Relaxed crystal structures

CdIr2Te4 (Fd-3m), relaxed in r2SCAN:
{"group": "Fd-3m", "origin": 2, "cell": {"a": 11.458}, "sites": [["Cd", "8a", 0.125, 0.125, 0.125], ["Ir", "16d", 0.5, 0.5, 0.5], ["Te", "32e", 0.2678, 0.2678, 0.2678]]}

CdGe4As2 (I41/amd), relaxed in r2SCAN:
{"group": "I4_1/amd", "origin": 1, "cell": {"a": 4.05, "c": 41.649}, "sites": [["Cd", "4a", 0, 0, 0], ["Ge", "8e", 0, 0, 0.1418], ["As", "8e", 0, 0, 0.29], ["Ge", "8e", 0, 0, 0.4259]]}

CdTa2N4 (Fd-3m), relaxed in r2SCAN:
{"group": "Fd-3m", "origin": 2, "cell": {"a": 8.947}, "sites": [["Cd", "8a", 0.125, 0.125, 0.125], ["Ta", "16d", 0.5, 0.5, 0.5], ["N", "32e", 0.2666, 0.2666, 0.2666]]}

CdIr2Se4 (C2/m), relaxed in r2SCAN:
{"group": "I2/m", "cell": {"a": 6.588, "b": 3.813, "c": 12.128, "beta": 89.27}, "sites": [["Cd", "2a", 0, 0, 0], ["Ir", "4i", 0.9933, 0, 0.252], ["Se", "4i", 0.329, 0, 0.3516], ["Se", "4i", 0.3336, 0, 0.8525]]}

CdIr2Se4 (P-3m1), relaxed in r2SCAN:
{"group": "P-3m1", "cell": {"a": 7.476, "c": 6.954}, "sites": [["Cd", "2d", "1/3", "2/3", 0.4505], ["Ir", "1a", 0, 0, 0], ["Ir", "3e", 0.5, 0, 0], ["Se", "6i", 0.169, 0.831, 0.1854], ["Se", "2d", "1/3", "2/3", 0.8263]]}
